Relaxed structures from a DFT study of an adlayer of CH3O on Si/Ti-terminated C54-TiSi2(131) (axes a < b < c)

They can include metastable forms and reference structures, such as a clean host or a free molecule. Learned potentials proposed many of the starting structures, and made any amorphous part.

A slab (C13H39O13Si48Ti24), relaxed in rev-vdW-DF2 with the first 36 atoms held:
137
Lattice="11.2998 0 0 -0.3276 9.7828 0 0 0 25" pbc="T T F"
Ti 2.534 0.134 6.02
Si -0.004 1.211 6
Si 8.731 2.317 6.04
Ti 6.192 3.394 6.02
Si 3.653 4.472 6
Si 1.088 5.578 6.04
Ti 9.849 6.655 6.02
Si 7.311 7.733 6
Si 4.746 8.839 6.04
Si 6.667 0.95 6.575
Si 4.103 2.057 6.615
Ti 1.564 3.134 6.596
Si 10.325 4.211 6.575
Si 7.76 5.317 6.615
Ti 5.221 6.395 6.596
Si 2.682 7.472 6.575
Si 0.117 8.578 6.615
Ti 8.879 9.656 6.596
Si 4.083 0.167 8.302
Si 1.518 1.274 8.342
Ti 10.279 2.351 8.322
Si 7.74 3.428 8.302
Si 5.175 4.535 8.342
Ti 2.636 5.612 8.322
Si 0.098 6.689 8.302
Si 8.832 7.796 8.342
Ti 6.294 8.873 8.322
Si 8.189 1.013 8.918
Ti 5.651 2.09 8.898
Si 3.112 3.168 8.878
Si 0.547 4.274 8.918
Ti 9.308 5.351 8.898
Si 6.769 6.428 8.878
Si 4.204 7.535 8.918
Ti 1.666 8.612 8.898
Si 10.427 9.69 8.878
Ti 10.396 7.807 10.539
Si 0.492 2.402 10.605
Ti 6.752 4.579 10.603
Si 1.609 6.743 10.616
Si 7.835 8.92 10.595
Si 5.531 0.251 10.731
Ti 3.038 1.362 10.749
Si 9.207 3.478 10.67
Si 4.149 5.682 10.652
Si 7.146 2.116 11.099
Si 10.793 5.36 11.12
Si 0.627 9.742 11.131
Si 4.614 3.323 11.233
Ti 2.079 4.285 11.192
Si 3.16 8.606 11.235
Ti 9.765 1.018 11.334
Si 8.269 6.551 11.264
Ti 5.772 7.589 11.359
Si 5.471 5.466 12.738
Si 9.397 8.761 12.73
Si 8.26 4.603 12.754
Si 0.459 7.939 12.792
Si 4.57 1.38 12.851
Ti 10.784 3.534 12.91
Ti 7.036 0.497 13.044
Si 1.981 2.475 13.023
Si 0.979 5.582 13.062
Si 8.702 2.3 13.243
Ti 3.184 6.726 13.153
Si 0.13 0.955 13.415
Si 4.723 8.707 13.407
Si 7.284 7.663 13.474
Ti 6.212 3.224 13.803
Ti 9.8 6.504 13.756
Ti 2.28 9.645 13.787
O 0.162 4.789 14.43
Si 3.565 3.461 14.532
O 7.703 6.429 14.571
O 9.692 2.587 14.678
O 3.106 5.155 14.718
O 2.332 7.809 14.684
O 7.242 8.976 14.652
O 6.703 1.558 14.814
O 5.014 7.687 14.823
O 11.252 0.352 14.985
H 8.824 0.61 15.444
H 5.184 0.368 15.502
H 0.795 6.695 15.467
H 9.116 8.721 15.518
O 2.768 0.436 15.56
O 6.155 3.97 15.611
H 8.809 4.208 15.641
O 9.996 6.658 15.647
C 8.225 9.351 15.614
H 0.963 3.379 15.708
C 1.364 7.592 15.688
H 0.648 8.417 15.72
C 9.058 3.154 15.827
C 0.53 4.383 15.757
C 5.845 1.158 15.858
H 3.446 6.735 15.924
H 8.143 2.591 16.023
C 3.502 5.669 15.995
H 6.329 6.121 16.021
C 7.377 6.386 15.955
O 3.376 3.009 16.147
H 5.19 1.974 16.155
H 1.254 5.075 16.174
H 4.522 5.343 16.21
C 4.984 8.067 16.203
C -0.019 0.866 16.292
H 0.643 1.736 16.384
H 10.937 4.409 16.38
H 7.979 5.609 16.419
H 4.064 8.6 16.436
H 5.848 8.688 16.433
H 7.581 7.331 16.461
H 10.274 1.143 16.633
H 7.802 9.252 16.63
H 6.43 0.818 16.733
H 9.726 3.071 16.693
H 1.839 7.484 16.676
H 2.821 5.346 16.784
H 5.047 7.184 16.846
C 2.913 0.358 16.935
H 0.353 0.079 16.965
C 6.293 3.898 16.993
C 10.154 6.886 17.005
H 3.936 0.627 17.256
H 7.35 3.84 17.315
H 9.954 7.941 17.279
H 2.377 9.132 17.335
H 5.788 3.032 17.449
H -0.122 6.651 17.359
H 2.226 1.041 17.452
C 3.204 3.264 17.521
H 5.883 4.801 17.494
H 9.464 6.262 17.61
H 2.132 3.394 17.768
H 3.747 4.151 17.873
H 3.582 2.415 18.107

A slab (C14H42O14Si48Ti24), relaxed in rev-vdW-DF2 with the first 36 atoms held:
142
Lattice="11.2998 0 0 -0.3276 9.7828 0 0 0 25" pbc="T T F"
Ti 2.534 0.134 6.02
Si -0.004 1.211 6
Si 8.731 2.317 6.04
Ti 6.192 3.394 6.02
Si 3.653 4.472 6
Si 1.088 5.578 6.04
Ti 9.849 6.655 6.02
Si 7.311 7.733 6
Si 4.746 8.839 6.04
Si 6.667 0.95 6.575
Si 4.103 2.057 6.615
Ti 1.564 3.134 6.596
Si 10.325 4.211 6.575
Si 7.76 5.317 6.615
Ti 5.221 6.395 6.596
Si 2.682 7.472 6.575
Si 0.117 8.578 6.615
Ti 8.879 9.656 6.596
Si 4.083 0.167 8.302
Si 1.518 1.274 8.342
Ti 10.279 2.351 8.322
Si 7.74 3.428 8.302
Si 5.175 4.535 8.342
Ti 2.636 5.612 8.322
Si 0.098 6.689 8.302
Si 8.832 7.796 8.342
Ti 6.294 8.873 8.322
Si 8.189 1.013 8.918
Ti 5.651 2.09 8.898
Si 3.112 3.168 8.878
Si 0.547 4.274 8.918
Ti 9.308 5.351 8.898
Si 6.769 6.428 8.878
Si 4.204 7.535 8.918
Ti 1.666 8.612 8.898
Si 10.427 9.69 8.878
Si 0.49 2.431 10.603
Si 1.643 6.721 10.558
Ti 10.403 7.811 10.554
Si 5.555 0.226 10.663
Ti 3.055 1.332 10.686
Si 9.186 3.486 10.665
Si 4.157 5.639 10.727
Si 7.854 8.929 10.735
Ti 6.728 4.646 10.769
Si 10.887 5.286 11.037
Si 0.881 0.095 11.172
Si 7.12 2.112 11.167
Si 4.608 3.284 11.233
Ti 2.042 4.35 11.215
Si 8.265 6.588 11.242
Ti 5.746 7.541 11.166
Si 3.227 8.61 11.2
Ti 9.747 1.04 11.28
Si 0.763 7.846 12.512
Si 4.59 1.254 12.816
Ti 10.806 3.407 12.847
Si 2.355 2.51 12.893
Si 8.358 4.555 12.894
Ti 7.025 0.262 12.986
Ti 2.927 6.7 13.091
Si 8.713 2.163 13.244
Si 5.913 5.859 13.208
Si 9.803 7.194 13.195
Si 4.719 8.461 13.275
Si 10.592 9.562 13.34
Si 0.46 5.61 13.44
O 0.9 2.381 13.862
Ti 6.324 3.15 13.881
Ti 2.333 9.463 13.937
Si 3.845 3.659 14.349
O 7.644 8.522 14.57
O 6.81 1.25 14.724
O 9.624 2.275 14.713
O 3.236 5.249 14.74
O 0.521 0.021 14.832
O 2.292 7.652 14.856
Si 7.025 7 15.042
H 9.226 0.246 15.165
C 1.081 2.788 15.222
H 1.45 3.821 15.236
H 0.341 7.713 15.352
C 8.388 9.178 15.614
H 5.477 9.461 15.62
O 3.058 0.297 15.69
H 1.785 2.096 15.676
H 0.118 2.782 15.712
O 6.411 3.747 15.696
Ti 10.421 6.173 15.693
H 4.125 6.861 15.682
C 6 0.748 15.774
H 5.045 1.28 15.779
C 1.321 7.36 15.777
O 3.791 3.019 15.923
H 8.612 3.666 15.868
C 3.898 5.822 15.894
O 8.35 6.212 15.93
C 9.05 2.668 15.957
H 1.316 6.274 16.03
H 4.829 5.283 16.089
H 9.11 8.49 16.059
C 0.195 0.268 16.209
H 8.264 1.957 16.229
H 10.708 1.016 16.298
O 6.087 7.411 16.355
H 7.723 9.538 16.407
H 1.092 0.634 16.713
H 6.509 0.883 16.745
H 9.826 2.666 16.731
O 10.908 4.691 16.671
H 1.446 7.931 16.706
H 10.837 9.124 16.679
H 3.243 5.768 16.777
H 3.563 8.581 16.856
C 3.121 9.591 16.928
C 6.242 3.448 17.046
H 2.276 3.959 17.019
C 3.114 3.257 17.129
H 5.588 2.587 17.212
C 8.094 5.796 17.301
O 10.416 7.232 17.279
H 4.195 0.476 17.404
H 7.031 5.631 17.433
H 2.709 2.308 17.524
H 7.208 3.236 17.543
H 8.629 4.86 17.473
H 5.78 4.294 17.593
H 2.271 9.535 17.644
C 6.15 7.891 17.684
H 5.493 8.765 17.785
H 3.799 3.673 17.888
C -0.108 4.362 17.998
H 8.464 6.56 17.99
H 7.165 8.19 17.988
H 0.124 3.281 18.081
H 0.766 4.92 18.379
H 5.793 7.113 18.382
C 10.955 7.516 18.53
H 0.707 7.181 18.634
H 10.339 4.579 18.669
H 10.94 8.607 18.729
H 10.37 7.028 19.337

A slab (C14H42O14Si48Ti24), relaxed in rev-vdW-DF2 with the first 36 atoms held:
142
Lattice="11.2998 0 0 -0.3276 9.7828 0 0 0 25" pbc="T T F"
Ti 2.534 0.134 6.02
Si -0.004 1.211 6
Si 8.731 2.317 6.04
Ti 6.192 3.394 6.02
Si 3.653 4.472 6
Si 1.088 5.578 6.04
Ti 9.849 6.655 6.02
Si 7.311 7.733 6
Si 4.746 8.839 6.04
Si 6.667 0.95 6.575
Si 4.103 2.057 6.615
Ti 1.564 3.134 6.596
Si 10.325 4.211 6.575
Si 7.76 5.317 6.615
Ti 5.221 6.395 6.596
Si 2.682 7.472 6.575
Si 0.117 8.578 6.615
Ti 8.879 9.656 6.596
Si 4.083 0.167 8.302
Si 1.518 1.274 8.342
Ti 10.279 2.351 8.322
Si 7.74 3.428 8.302
Si 5.175 4.535 8.342
Ti 2.636 5.612 8.322
Si 0.098 6.689 8.302
Si 8.832 7.796 8.342
Ti 6.294 8.873 8.322
Si 8.189 1.013 8.918
Ti 5.651 2.09 8.898
Si 3.112 3.168 8.878
Si 0.547 4.274 8.918
Ti 9.308 5.351 8.898
Si 6.769 6.428 8.878
Si 4.204 7.535 8.918
Ti 1.666 8.612 8.898
Si 10.427 9.69 8.878
Ti 6.715 4.553 10.546
Si 9.253 3.454 10.614
Si 4.138 5.651 10.568
Si 1.6 6.763 10.641
Si 7.814 8.935 10.581
Si 5.593 0.221 10.706
Ti 3.075 1.319 10.704
Si 0.518 2.385 10.667
Ti 10.355 7.863 10.734
Si 4.625 3.279 11.083
Si 10.826 5.35 11.138
Si 8.245 6.474 11.143
Si 7.232 2.148 11.219
Ti 5.721 7.535 11.209
Si 3.246 8.665 11.233
Si 0.948 0.034 11.4
Ti 9.696 1.062 11.353
Ti 2.086 4.356 11.38
Si 8.233 4.569 12.637
Si 5.647 5.51 12.746
Ti 3.146 6.735 12.84
Si 0.664 7.757 12.831
Ti 7.114 0.279 12.888
Si 4.699 1.498 12.863
Si 2.138 2.39 12.894
Ti 10.715 3.455 12.894
Si 9.158 8.808 12.892
Si 7.169 7.464 13.337
Si 3.81 3.992 13.628
Si 0.872 5.414 13.566
Ti 9.674 6.371 13.611
Ti 6.422 3.225 13.67
Ti 2.257 9.647 13.825
O 10.594 8.284 14.108
Si 9.516 1.353 14.264
Si 0.693 1.416 14.359
O 3.885 7.946 14.355
O 7.707 1.511 14.494
O 4.333 0.701 14.631
O 9.816 3.003 14.709
H 3.257 6.02 14.803
Si 5.294 8.918 14.779
O 6.526 7.544 15.057
O 1.229 5.094 15.199
O 3.905 4.318 15.29
C 3.278 7.022 15.273
H 5.378 5.814 15.379
O 9.245 6.274 15.438
O 6.461 3.543 15.531
H 2.276 7.361 15.501
C 10.832 8.366 15.522
H 3.01 1.889 15.719
H 4.726 2.382 15.723
H 7.105 5.68 15.654
H 0 9.318 15.739
O 2.019 9.308 15.721
O 9.732 0.694 15.822
C 7.25 1.117 15.801
C 4.041 1.54 15.772
O 0.955 2.291 15.815
H 8.518 4.167 15.763
C 6.249 6.334 15.784
H 0.207 7.554 15.786
H 7.512 0.069 15.947
H 6.179 1.267 15.851
C 9.418 3.579 15.937
H 9.882 8.271 16.018
H 3.878 6.913 16.177
H 10.227 4.203 16.299
H 2.32 3.699 16.442
H 11.044 5.855 16.396
O 4.91 8.891 16.438
C 3.309 4.133 16.547
C 0.755 5.467 16.464
H 7.71 1.724 16.579
H 4.191 0.946 16.675
H 9.227 2.788 16.669
C 8.947 6.495 16.781
H 6.089 6.591 16.839
C 6.371 3.684 16.905
H 1.4 6.235 16.932
H 8.202 7.299 16.898
H 0.757 4.598 17.139
H 3.24 5.105 17.068
C 2.05 9.055 17.078
C 9.537 0.339 17.163
C 0.801 1.985 17.175
H 3.925 3.478 17.181
H 5.734 4.531 17.203
H 8.539 5.588 17.264
H 2.731 8.223 17.343
H 8.38 9.411 17.294
H 0.647 0.921 17.364
H 5.944 2.781 17.388
H 7.364 3.844 17.373
H 9.835 6.796 17.369
H 1.044 8.78 17.473
H -0.049 2.54 17.609
H 6.581 8.473 17.63
H 10.11 9.63 17.562
H 2.715 0.148 17.662
H 1.711 2.284 17.73
C 5.592 8.966 17.652
H 9.335 1.218 17.802
H 6.072 0.233 17.974
H 4.986 8.465 18.429

A slab (C14H42O14Si48Ti24), relaxed in rev-vdW-DF2 with the first 36 atoms held:
142
Lattice="11.2998 0 0 -0.3276 9.7828 0 0 0 25" pbc="T T F"
Ti 2.534 0.134 6.02
Si -0.004 1.211 6
Si 8.731 2.317 6.04
Ti 6.192 3.394 6.02
Si 3.653 4.472 6
Si 1.088 5.578 6.04
Ti 9.849 6.655 6.02
Si 7.311 7.733 6
Si 4.746 8.839 6.04
Si 6.667 0.95 6.575
Si 4.103 2.057 6.615
Ti 1.564 3.134 6.596
Si 10.325 4.211 6.575
Si 7.76 5.317 6.615
Ti 5.221 6.395 6.596
Si 2.682 7.472 6.575
Si 0.117 8.578 6.615
Ti 8.879 9.656 6.596
Si 4.083 0.167 8.302
Si 1.518 1.274 8.342
Ti 10.279 2.351 8.322
Si 7.74 3.428 8.302
Si 5.175 4.535 8.342
Ti 2.636 5.612 8.322
Si 0.098 6.689 8.302
Si 8.832 7.796 8.342
Ti 6.294 8.873 8.322
Si 8.189 1.013 8.918
Ti 5.651 2.09 8.898
Si 3.112 3.168 8.878
Si 0.547 4.274 8.918
Ti 9.308 5.351 8.898
Si 6.769 6.428 8.878
Si 4.204 7.535 8.918
Ti 1.666 8.612 8.898
Si 10.427 9.69 8.878
Si 7.804 8.888 10.533
Ti 6.756 4.579 10.634
Si 1.575 6.727 10.617
Ti 10.399 7.842 10.609
Si 5.565 0.19 10.655
Ti 3.06 1.347 10.707
Si 0.487 2.426 10.689
Si 9.226 3.489 10.683
Si 4.146 5.7 10.655
Si 7.156 2.088 11.08
Si 4.603 3.337 11.122
Si 3.133 8.576 11.094
Si 0.958 0.032 11.2
Ti 9.747 0.991 11.238
Ti 2.077 4.335 11.204
Si 10.807 5.355 11.184
Si 8.281 6.546 11.3
Ti 5.794 7.528 11.367
Si 0.582 7.833 12.74
Si 9.069 8.717 12.674
Si 4.651 1.486 12.789
Si 8.317 4.612 12.81
Si 5.446 5.393 12.754
Si 2.349 2.557 12.908
Ti 7.098 0.377 12.994
Ti 10.81 3.498 13.012
Si 4.597 8.909 12.978
Si 8.727 2.258 13.123
Ti 3.101 6.808 13.096
Si 0.987 5.485 13.262
Ti 9.799 6.598 13.723
Ti 2.385 9.56 13.748
Ti 6.336 3.193 13.81
Si 11.217 0.024 13.859
O 0.959 2.012 13.929
Si 6.511 7.359 14.025
Si 3.86 3.634 14.464
O 9.67 2.362 14.601
O 7.099 8.879 14.625
O 6.755 1.435 14.72
O 0.276 4.698 14.69
O 7.794 6.427 14.695
O 3.233 5.224 14.788
O 2.556 7.817 14.769
H 0.695 7.091 15.239
O 5.343 7.176 15.235
C 1.127 2.345 15.319
H 8.795 0.41 15.355
H 1.73 3.239 15.378
H 5.462 0.012 15.468
O 11.139 0.11 15.524
O 3.059 0.409 15.492
H 8.924 8.48 15.482
O 6.369 3.828 15.613
O 10.094 6.914 15.609
C 8.103 9.19 15.571
H 0.139 2.512 15.713
H 8.666 3.815 15.671
C 1.494 7.684 15.679
C 5.944 0.944 15.772
H 1.646 1.537 15.811
C 9.105 2.825 15.826
H 1.056 8.653 15.909
H 5.158 1.665 15.993
H 8.312 2.14 16.142
O 3.795 3.033 16.052
C 0.227 4.828 16.12
C 3.452 5.624 16.147
C 7.692 6.146 16.095
H 3.467 6.697 16.166
H 6.705 5.75 16.277
H 10.488 4.779 16.435
H 8.444 5.404 16.36
H 0.655 5.77 16.427
H 4.417 5.251 16.494
H 9.878 2.863 16.602
H 0.787 4.039 16.628
H 1.829 7.234 16.625
C 5.349 7.697 16.556
H 7.694 9.175 16.595
H 6.554 0.763 16.677
H 7.855 7.039 16.702
H 4.43 8.261 16.721
H 2.645 5.245 16.782
H 6.189 8.361 16.756
C 3.172 0.154 16.851
C 10.953 0.386 16.886
C 6.431 3.669 16.992
C 10.171 7.145 16.974
H 2.753 8.873 17.114
H 9.893 0.323 17.172
H 4.143 0.496 17.245
H 0.011 1.388 17.163
H 6.048 2.702 17.345
H 5.389 6.88 17.296
H -0.111 7.417 17.305
H 9.507 7.958 17.306
H 2.384 0.681 17.423
C 3.413 3.086 17.399
H 7.469 3.76 17.369
H 2.32 2.958 17.525
H 5.855 4.455 17.523
H -0.107 9.447 17.493
H 9.882 6.256 17.572
H 3.7 4.024 17.896
H 3.907 2.276 17.951

A slab (C14H42O14Si48Ti24), relaxed in rev-vdW-DF2 with the first 36 atoms held:
142
Lattice="11.2998 0 0 -0.3276 9.7828 0 0 0 25" pbc="T T F"
Ti 2.534 0.134 6.02
Si -0.004 1.211 6
Si 8.731 2.317 6.04
Ti 6.192 3.394 6.02
Si 3.653 4.472 6
Si 1.088 5.578 6.04
Ti 9.849 6.655 6.02
Si 7.311 7.733 6
Si 4.746 8.839 6.04
Si 6.667 0.95 6.575
Si 4.103 2.057 6.615
Ti 1.564 3.134 6.596
Si 10.325 4.211 6.575
Si 7.76 5.317 6.615
Ti 5.221 6.395 6.596
Si 2.682 7.472 6.575
Si 0.117 8.578 6.615
Ti 8.879 9.656 6.596
Si 4.083 0.167 8.302
Si 1.518 1.274 8.342
Ti 10.279 2.351 8.322
Si 7.74 3.428 8.302
Si 5.175 4.535 8.342
Ti 2.636 5.612 8.322
Si 0.098 6.689 8.302
Si 8.832 7.796 8.342
Ti 6.294 8.873 8.322
Si 8.189 1.013 8.918
Ti 5.651 2.09 8.898
Si 3.112 3.168 8.878
Si 0.547 4.274 8.918
Ti 9.308 5.351 8.898
Si 6.769 6.428 8.878
Si 4.204 7.535 8.918
Ti 1.666 8.612 8.898
Si 10.427 9.69 8.878
Ti 6.703 4.549 10.547
Ti 3.062 1.294 10.626
Si 9.254 3.46 10.622
Si 4.128 5.646 10.585
Si 7.808 8.941 10.58
Si 5.6 0.21 10.678
Si 0.518 2.385 10.668
Si 1.602 6.753 10.655
Ti 10.348 7.846 10.714
Si 4.609 3.262 11.084
Si 10.837 5.35 11.168
Si 8.232 6.452 11.194
Ti 5.719 7.53 11.199
Si 3.261 8.657 11.232
Si 7.221 2.171 11.262
Si 0.636 9.779 11.296
Ti 2.081 4.348 11.416
Ti 9.699 1.074 11.451
Si 4.687 1.47 12.741
Si 8.204 4.498 12.674
Si 5.653 5.522 12.748
Si 2.212 2.336 12.845
Si 0.668 7.798 12.833
Ti 7.055 0.287 12.912
Ti 10.751 3.441 12.909
Ti 3.144 6.748 12.876
Si 9.109 8.774 12.859
Si 7.098 7.523 13.356
Si 3.764 4.001 13.612
Ti 9.632 6.36 13.62
Ti 6.309 3.24 13.742
Si 0.826 5.468 13.686
Ti 2.412 9.644 13.792
O 10.544 8.25 14.037
Si 9.39 1.42 14.13
Si 0.702 1.268 14.161
O 3.933 7.926 14.407
O 7.615 1.607 14.524
O 9.94 2.946 14.777
O 4.424 0.672 14.941
H 3.378 5.988 14.869
Si 5.242 9.037 14.899
O 6.558 7.561 15.058
O 3.239 3.919 15.217
H 5.389 5.859 15.21
C 3.334 6.997 15.332
O 1.005 5.29 15.387
O 9.175 6.36 15.433
C 10.901 8.338 15.426
O 9.608 0.445 15.493
H 8.427 4.118 15.524
H 2.308 7.291 15.509
O 6.237 3.597 15.637
H 7.078 5.654 15.598
H 0.338 7.558 15.582
O 2.057 9.216 15.628
H 0.052 9.299 15.604
C 6.239 6.332 15.704
O 0.818 1.528 15.823
C 9.379 3.683 15.846
C 7.259 1.186 15.865
H 7.535 0.138 15.984
H 6.201 1.354 16.001
H 3.004 1.693 16.028
H 10.023 8.193 16.027
C 4.053 1.416 16.108
H 4.66 2.317 16.102
H 10.08 4.468 16.107
H 1.157 3.505 16.187
H 3.893 6.968 16.266
C 3.535 4.356 16.516
H 7.792 1.778 16.607
H 4.478 4.893 16.567
O 5.007 8.801 16.576
C 0.886 2.597 16.722
H 9.23 3.03 16.711
C 0.675 5.718 16.682
H 10.961 6.102 16.731
H 6.009 6.54 16.756
C 8.808 6.591 16.757
H 8.019 7.353 16.816
C 9.791 0.486 16.894
H 2.747 5.011 16.892
H 4.224 0.824 17.012
C 6.425 3.67 17.017
H 1.359 6.503 17.048
C 1.91 9.14 16.999
H 10.826 0.241 17.161
H 3.596 3.496 17.202
H 8.441 5.669 17.245
H 9.568 1.46 17.345
H -0.066 2.736 17.259
H 7.487 3.625 17.31
H 1.002 8.572 17.297
H 0.747 4.876 17.39
H 9.643 6.966 17.378
H 8.793 9.526 17.361
H 2.138 0.35 17.47
H 1.653 2.378 17.491
H 6.036 4.605 17.454
H 2.778 8.634 17.47
H 5.911 2.845 17.55
H 6.796 8.533 17.631
C 5.761 8.903 17.744
H 6.146 0.167 18.107
H 5.275 8.303 18.535

A slab (C15H45O15Si48Ti24), relaxed in rev-vdW-DF2 with the first 36 atoms held:
147
Lattice="11.2998 0 0 -0.3276 9.7828 0 0 0 25" pbc="T T F"
Ti 2.534 0.134 6.02
Si -0.004 1.211 6
Si 8.731 2.317 6.04
Ti 6.192 3.394 6.02
Si 3.653 4.472 6
Si 1.088 5.578 6.04
Ti 9.849 6.655 6.02
Si 7.311 7.733 6
Si 4.746 8.839 6.04
Si 6.667 0.95 6.575
Si 4.103 2.057 6.615
Ti 1.564 3.134 6.596
Si 10.325 4.211 6.575
Si 7.76 5.317 6.615
Ti 5.221 6.395 6.596
Si 2.682 7.472 6.575
Si 0.117 8.578 6.615
Ti 8.879 9.656 6.596
Si 4.083 0.167 8.302
Si 1.518 1.274 8.342
Ti 10.279 2.351 8.322
Si 7.74 3.428 8.302
Si 5.175 4.535 8.342
Ti 2.636 5.612 8.322
Si 0.098 6.689 8.302
Si 8.832 7.796 8.342
Ti 6.294 8.873 8.322
Si 8.189 1.013 8.918
Ti 5.651 2.09 8.898
Si 3.112 3.168 8.878
Si 0.547 4.274 8.918
Ti 9.308 5.351 8.898
Si 6.769 6.428 8.878
Si 4.204 7.535 8.918
Ti 1.666 8.612 8.898
Si 10.427 9.69 8.878
Ti 3.061 1.272 10.531
Ti 6.742 4.523 10.519
Si 7.844 8.906 10.541
Si 0.518 2.403 10.558
Si 4.16 5.659 10.574
Ti 10.418 7.801 10.565
Si 5.684 0.241 10.72
Si 9.27 3.494 10.729
Si 1.612 6.757 10.73
Ti 9.749 1.026 11.181
Si 4.607 3.215 11.196
Ti 2.119 4.299 11.196
Si 8.264 6.529 11.203
Ti 5.748 7.528 11.2
Si 0.944 0.002 11.296
Si 3.332 8.681 11.3
Si 10.931 5.4 11.41
Si 7.295 2.159 11.533
Si 4.489 1.215 12.669
Si 2.081 2.35 12.744
Si 8.157 4.681 12.696
Si 9.319 8.892 12.737
Si 5.785 5.568 12.772
Si 0.639 7.834 12.768
Ti 3.124 6.728 12.978
Si 11.099 1.225 13.302
Ti 10.491 3.639 13.255
Si 3.737 4.32 13.256
Si 7.213 7.684 13.263
Ti 6.825 0.312 13.446
Ti 2.496 0.121 13.832
Ti 9.967 6.62 13.893
Ti 6.693 3.252 14.173
O 0.533 0.294 14.566
O 4.649 3.672 14.598
O 0.889 3.966 14.567
O 3.247 8.275 14.628
Si 1.77 5.415 14.662
O 8.052 7.107 14.651
Si 8.997 1.984 14.838
O 9.857 4.851 14.845
O 8.493 0.332 14.886
O 5.123 6.728 14.998
Si 4.996 8.432 14.982
O 6.174 1.481 15.057
H 1.693 2.253 15.362
H 1.451 7.722 15.479
H -0.048 2.527 15.634
C 0.929 2.99 15.614
O 2.84 0.686 15.679
H 4.072 2.088 15.707
O 10.618 7.257 15.681
C 4.096 3.164 15.799
H 7.552 5.519 15.787
C 2.484 7.888 15.808
H 3.089 3.554 15.938
C 7.704 6.582 15.916
H 8.971 8.555 15.936
C 0.279 0.178 15.956
O 7.068 3.82 15.957
H 5.615 5.12 16.131
H 3.896 5.484 16.087
C 4.888 5.921 16.148
H 7.221 8.795 16.116
C 8.184 9.293 16.056
H 10.208 9.731 16.097
C 10.105 4.731 16.236
H 2.93 6.99 16.194
H 6.81 7.06 16.308
H 0.559 9.156 16.335
O 1.763 5.388 16.354
H 0.532 1.082 16.506
C 6.394 1.337 16.451
O 9.399 2.033 16.493
H 10.083 3.693 16.516
H 11.067 5.158 16.499
H 1.113 3.443 16.588
H 4.709 3.488 16.646
H 8.52 6.8 16.607
H 2.545 8.642 16.578
O 4.784 8.691 16.636
H 6.421 0.298 16.714
H 7.329 1.794 16.766
H 9.32 5.226 16.803
H 8.641 0.093 16.966
C 2.868 0.912 17.049
H 5.58 1.797 17.023
H 4.971 6.481 17.084
C 10.738 7.385 17.065
H 2.446 1.899 17.328
C 7.142 3.983 17.342
H 3.895 0.872 17.446
H 0.497 7.481 17.377
H 10.219 8.283 17.456
H 2.279 0.166 17.626
H 7.116 5.054 17.62
H 10.332 6.538 17.646
H 8.074 3.572 17.749
C 2.083 5.339 17.708
C 9.697 1.848 17.843
H 6.298 3.502 17.871
H 2.808 4.529 17.92
H 10.374 0.989 18.002
C 5.125 8.535 17.98
H 2.526 6.291 18.06
H 6.082 7.997 18.124
H 10.196 2.749 18.254
H 1.169 5.151 18.302
H 8.78 1.668 18.437
H 4.332 7.976 18.513
H 5.222 9.522 18.47
